Relaxed structures from a DFT study of the aqueous cleavage of the Si-Si bond of Si(SiH3)(OH)F-SiH3 (a cluster model of silicon) by HF2⁻; 3 further explicit waters

They can include metastable forms and fragments. Learned potentials proposed many of the starting structures.

The reactants' complex (3 F, 14 H, 4 O and 3 Si atoms, charge -1, singlet), relaxed in B3LYP-D4 in a continuum of water:
24
pbc="F F F"
O 0.173 0.355 0.117
Si -0.44 0.985 1.505
F 0.266 2.449 1.749
Si 0.262 -0.409 3.265
Si -2.752 1.399 1.301
F 0.524 -0.716 -3.867
F 2.032 -1.888 -2.608
O 0.447 -2.463 -0.428
O -0.844 0.869 -2.222
O 2.864 0.045 -0.825
H -0.225 0.596 -0.783
H -0.392 -1.736 3.128
H 1.738 -0.583 3.217
H -0.119 0.186 4.572
H -3.462 0.116 1.066
H -3.273 2.02 2.546
H -3.006 2.314 0.156
H 1.261 -1.291 -3.271
H 0.303 -1.539 -0.147
H 1.026 -2.368 -1.213
H -0.699 1.787 -2.501
H -0.344 0.315 -2.872
H 2.66 -0.652 -1.484
H 1.999 0.209 -0.399

The products' complex (3 F, 14 H, 4 O and 3 Si atoms, charge -1, singlet), relaxed in B3LYP-D4 in a continuum of water:
24
pbc="F F F"
O -0.155 -1.292 0.987
Si 0.229 -0.372 2.326
F 1.853 -0.968 2.256
Si 1.119 1.804 2.266
Si 0.117 1.764 -1.64
F -1.391 0.228 2.456
F 0.035 -1.139 3.781
O 1.287 -2.086 -1.138
O -2.489 -1.1 -0.444
O -1.017 -1.885 -2.63
H -0.135 -1.946 -2.183
H 2.02 2.039 3.432
H 0.114 2.904 2.272
H 1.96 1.999 1.049
H -0.7 1.579 -0.418
H 0.564 3.177 -1.723
H -0.7 1.437 -2.834
H -1.056 -1.168 0.602
H 1.302 0.875 -1.594
H 1.899 -1.373 -1.373
H -2.031 -1.33 -1.291
H 0.845 -1.776 -0.304
H -2.758 -0.175 -0.549
H -0.912 -1.198 -3.306

An intermediate (3 F, 14 H, 4 O and 3 Si atoms, charge -1, singlet), relaxed in B3LYP-D4 in a continuum of water:
24
pbc="F F F"
O 1.043 -0.173 1.195
Si 1.084 -0.971 -0.307
F 2.532 -1.846 0.158
Si 2.28 0.019 -2.079
Si -0.204 -2.926 -0.572
F -0.414 -0.032 -0.742
F -0.822 3.263 2.009
O -1.06 0.927 2.431
O -2.811 0.019 0.547
O -0.333 2.756 -0.723
H 1.763 -0.441 1.787
H 3.461 0.77 -1.559
H 2.819 -1.034 -2.988
H 1.497 0.963 -2.926
H -0.73 -3.024 -1.964
H 0.534 -4.191 -0.297
H -1.393 -2.906 0.329
H -0.933 2.239 2.217
H -0.262 0.502 2.01
H -1.813 0.62 1.862
H -2.027 -0.04 -0.041
H -3.356 0.724 0.166
H -0.365 1.78 -0.722
H -0.491 3.005 0.208

An intermediate (3 F, 14 H, 4 O and 3 Si atoms, charge -1, singlet), relaxed in B3LYP-D4 in a continuum of water:
24
pbc="F F F"
O 0.77 1.586 -0.581
Si -0.288 2.303 -1.568
F 0.436 2.664 -2.969
Si -2.282 1.156 -1.971
Si -1.56 -1.868 0.735
F -0.576 3.748 -0.909
F 1.83 -0.006 3.128
O 3.175 -1.317 1.164
O -0.091 0.783 1.973
O 1.514 -0.842 -0.939
H 2.728 -0.888 1.928
H -3.098 1.175 -0.735
H -1.953 -0.238 -2.353
H -3.013 1.826 -3.075
H -1.563 -3.211 1.461
H -2.95 -1.971 0.12
H -0.793 -2.353 -0.503
H 0.964 0.349 2.616
H 2.123 -1.063 -0.186
H 3.229 -2.256 1.398
H -0.618 -0.033 1.642
H 0.227 1.204 1.143
H 1.081 0.622 -0.749
H 0.71 -1.372 -0.773
